Relaxed surfaces of Ru2GaGe (Fm-3m)

Miller indices refer to the conventional cell with roughly a = 6.0 Å. A slab's termination, or an adsorbate's site, needn't be the most stable one. Unless it was free, the lattice is the bulk crystal's, which may come from another functional.

A (331) slab (16 Ga, 16 Ge and 32 Ru atoms), relaxed in r2SCAN:
64
Lattice="8.4817 0 0 2.1204 9.2427 0 0 0 25.4273" pbc="T T F"
Ge 4.243 2.777 7.408
Ru 2.243 1.324 7.706
Ru 6.255 1.336 7.718
Ga 0.01 0.043 7.773
Ga 6.374 9.072 7.774
Ru 8.552 7.787 8.337
Ru 4.201 7.772 8.355
Ge 2.143 6.319 8.552
Ge 6.363 6.35 8.564
Ru 4.31 4.827 8.863
Ru 8.458 4.913 9.015
Ga 2.066 3.42 9.112
Ga 6.443 3.378 9.172
Ru 8.532 1.927 9.581
Ru 4.21 1.993 9.766
Ge 2.142 0.469 10.001
Ge 6.36 0.481 10.002
Ru 6.406 8.268 10.326
Ru 2.091 8.267 10.425
Ga 4.245 6.806 10.658
Ga 8.496 6.802 10.656
Ru 2.194 5.304 10.908
Ru 6.314 5.345 11.03
Ge 4.256 3.909 11.3
Ge 8.492 3.876 11.307
Ru 6.42 2.431 11.639
Ru 2.074 2.428 11.757
Ga 8.483 0.995 12.014
Ga 4.246 0.963 12.08
Ru 4.292 8.747 12.345
Ru 8.435 8.776 12.452
Ge 2.126 7.297 12.727
Ge 6.356 7.297 12.7
Ru 8.528 5.818 12.975
Ru 4.19 5.847 13.083
Ga 2.116 4.388 13.347
Ga 6.36 4.356 13.413
Ru 4.287 2.923 13.671
Ru 8.423 2.92 13.788
Ge 2.105 1.442 14.127
Ge 6.351 1.475 14.121
Ru 0.047 0.006 14.397
Ru 4.167 0.047 14.519
Ga 4.237 7.787 14.77
Ga 8.468 7.792 14.771
Ru 6.391 6.326 15.002
Ru 2.076 6.326 15.101
Ge 4.219 4.882 15.426
Ge 8.483 4.87 15.425
Ru 2.152 3.358 15.661
Ru 6.311 3.425 15.847
Ga 4.295 1.931 16.316
Ga 8.4 1.973 16.255
Ru 6.385 0.438 16.412
Ru 2.051 0.524 16.565
Ge 2.119 8.243 16.864
Ge 6.338 8.275 16.875
Ru 4.281 6.822 17.073
Ru 8.411 6.807 17.09
Ru 4.118 4.027 17.721
Ru 8.588 4.015 17.709
Ga 6.352 5.308 17.654
Ga 2.107 5.521 17.653
Ge 2.118 2.574 18.019

A (211) slab (9 Ga, 9 Ge and 18 Ru atoms), relaxed in r2SCAN:
36
Lattice="4.2408 0 0 0 10.3879 0 0 0 24.2138" pbc="T T F"
Ga 2.12 3.434 7.196
Ge 2.12 8.627 7.303
Ru 2.12 0.854 7.362
Ru 2.12 6.054 7.375
Ga 0 0.02 8.352
Ru 0 2.625 8.438
Ge 0 5.218 8.394
Ru 0 7.824 8.439
Ge 2.12 1.741 9.673
Ru 2.12 4.312 9.703
Ga 2.12 6.925 9.697
Ru 2.12 9.515 9.704
Ru 0 0.877 10.895
Ga 0 3.465 10.856
Ru 0 6.06 10.892
Ge 0 8.669 10.85
Ga 2.12 0 12.107
Ru 2.12 2.599 12.109
Ge 2.12 5.194 12.107
Ru 2.12 7.789 12.105
Ru 0 4.328 13.322
Ru 0 9.511 13.319
Ge 0 1.719 13.364
Ga 0 6.923 13.357
Ru 2.12 0.873 14.51
Ga 2.12 3.463 14.517
Ru 2.12 6.076 14.51
Ge 2.12 8.647 14.541
Ru 0 2.563 15.775
Ge 0 5.17 15.82
Ru 0 7.763 15.776
Ga 0 10.367 15.862
Ru 2.12 4.334 16.839
Ge 2.12 1.761 16.91
Ru 2.12 9.533 16.852
Ga 2.12 6.954 17.018

A (100) slab (10 Ga, 10 Ge and 20 Ru atoms), relaxed in r2SCAN with the first 20 atoms held:
40
Lattice="4.2408 0 0 0 8.4817 0 0 0 29.4136" pbc="T T F"
Ru 2.12 0 11.708
Ru 0 2.12 11.708
Ru 2.12 4.241 11.708
Ru 0 6.361 11.708
Ga 0 0 13.207
Ge 2.12 2.12 13.207
Ga 0 4.241 13.207
Ge 2.12 6.361 13.207
Ru 2.12 0 14.707
Ru 0 2.12 14.707
Ru 2.12 4.241 14.707
Ru 0 6.361 14.707
Ge 0 0 16.206
Ga 2.12 2.12 16.206
Ge 0 4.241 16.206
Ga 2.12 6.361 16.206
Ru 2.12 0 17.706
Ru 0 2.12 17.706
Ru 2.12 4.241 17.706
Ru 0 6.361 17.706
Ga 0 0.26 7.399
Ge 2.12 6.211 7.473
Ru 0 6.404 8.712
Ru 2.12 8.46 8.654
Ru 0 2.288 8.839
Ru 2.12 4.158 8.813
Ge 0 0.027 10.191
Ga 2.12 2.059 10.178
Ge 0 4.335 10.197
Ga 2.12 6.367 10.214
Ga 0 0.007 19.198
Ge 2.12 2.149 19.224
Ga 0 4.179 19.236
Ge 2.12 6.455 19.217
Ru 2.12 4.408 20.574
Ru 0 6.279 20.601
Ru 2.12 0.043 20.7
Ru 0 2.099 20.761
Ge 0 8.331 21.939
Ga 2.12 2.379 22.016

A (331) slab (8 Ga, 8 Ge and 16 Ru atoms), relaxed in r2SCAN with the first 12 atoms held:
32
Lattice="4.2408 0 0 2.1204 9.2427 0 0 0 25.0833" pbc="T T F"
Ga 4.241 6.81 10.65
Ru 2.12 5.351 10.994
Ge 4.241 3.892 11.338
Ru 2.12 2.432 11.682
Ga 4.241 0.973 12.026
Ru 4.241 8.756 12.37
Ge 2.12 7.297 12.714
Ru 4.241 5.837 13.058
Ga 2.12 4.378 13.402
Ru 4.241 2.919 13.746
Ge 2.12 1.459 14.09
Ru 0 0 14.434
Ge 4.241 2.865 7.36
Ru 2.12 1.422 7.695
Ga 2.12 9.153 7.757
Ru 4.241 7.759 8.327
Ge 2.12 6.299 8.5
Ru 4.239 4.878 8.932
Ga 2.12 3.445 9.194
Ru 4.241 1.995 9.684
Ge 2.12 0.471 9.967
Ru 2.12 8.277 10.346
Ga 4.241 7.804 14.754
Ru 2.121 6.325 15.061
Ge 4.241 4.868 15.392
Ru 2.121 3.348 15.792
Ru 2.121 0.473 16.418
Ga 4.241 1.968 16.353
Ge 2.121 8.263 16.85
Ru 4.241 6.814 17.061
Ga 2.121 5.376 17.631
Ru 4.242 4.129 17.67

A (221) slab (22 Ga, 22 Ge and 44 Ru atoms), relaxed in r2SCAN:
88
Lattice="8.4817 0 0 0 12.7225 0 0 0 25.4153" pbc="T T F"
Ru 0.051 7.59 7.432
Ru 2.122 0.958 7.486
Ga 4.456 0.059 7.648
Ga 8.268 0.062 7.659
Ge 2.108 6.303 7.766
Ge 6.406 6.364 7.79
Ru 4.255 4.971 8.304
Ru 2.097 11.328 8.326
Ga 2.122 3.398 8.43
Ru 8.474 4.887 8.372
Ru 6.377 11.287 8.352
Ga 6.359 3.455 8.528
Ge 0.027 9.826 8.544
Ge 4.197 9.897 8.679
Ru 4.282 2.146 9.203
Ru 8.437 2.127 9.201
Ru 2.133 8.485 9.232
Ru 6.3 8.505 9.183
Ga 4.235 7.102 9.648
Ge 6.363 0.718 9.705
Ge 2.116 0.697 9.841
Ga 8.471 7.033 9.789
Ru 2.147 5.64 10.218
Ru 4.213 12.016 10.214
Ru 6.341 5.69 10.266
Ru 0.028 12.02 10.28
Ge 4.246 4.246 10.687
Ge 8.478 4.234 10.734
Ga 2.114 10.593 10.729
Ga 6.357 10.595 10.738
Ru 2.111 2.816 11.184
Ru 4.265 9.191 11.234
Ru 8.433 9.171 11.169
Ru 6.361 2.851 11.261
Ga 4.257 1.428 11.689
Ga 8.466 1.42 11.691
Ge 2.131 7.755 11.677
Ge 6.343 7.781 11.68
Ru 0.049 6.361 12.242
Ru 4.202 6.355 12.221
Ru 6.327 12.711 12.169
Ru 2.173 0.036 12.279
Ga 2.12 4.948 12.708
Ga 6.361 4.948 12.708
Ge 0 11.316 12.717
Ge 4.241 11.302 12.698
Ru 2.068 9.859 13.137
Ru 0.039 3.54 13.194
Ru 4.191 3.534 13.173
Ru 6.396 9.906 13.247
Ge 2.11 2.14 13.738
Ge 6.379 2.114 13.735
Ga 4.256 8.475 13.724
Ga 8.465 8.467 13.726
Ru 4.289 0.724 14.246
Ru 8.457 0.704 14.182
Ru 6.362 7.044 14.155
Ru 2.13 7.079 14.232
Ge 8.476 5.65 14.728
Ge 4.244 5.661 14.681
Ga 2.127 12.024 14.686
Ga 6.365 12.022 14.677
Ru 6.381 4.205 15.149
Ru 4.213 10.598 15.135
Ru 2.094 4.255 15.197
Ru 0.027 10.602 15.202
Ga 4.252 2.863 15.626
Ge 2.125 9.198 15.574
Ge 6.359 9.178 15.71
Ga 0.006 2.793 15.767
Ru 2.108 1.411 16.183
Ru 6.423 1.391 16.232
Ru 8.441 7.749 16.212
Ru 4.286 7.769 16.214
Ge 0.043 12.721 16.737
Ge 4.214 0.069 16.871
Ga 6.364 6.44 16.887
Ru 4.249 5.008 17.043
Ga 2.119 6.498 16.985
Ru 8.468 4.924 17.112
Ru 2.144 11.29 17.089
Ru 6.345 11.331 17.064
Ge 6.316 3.531 17.625
Ge 2.133 3.592 17.649
Ga 4.455 9.833 17.756
Ga 8.267 9.836 17.768
Ru 2.119 8.937 17.929
Ru 4.19 2.306 17.983
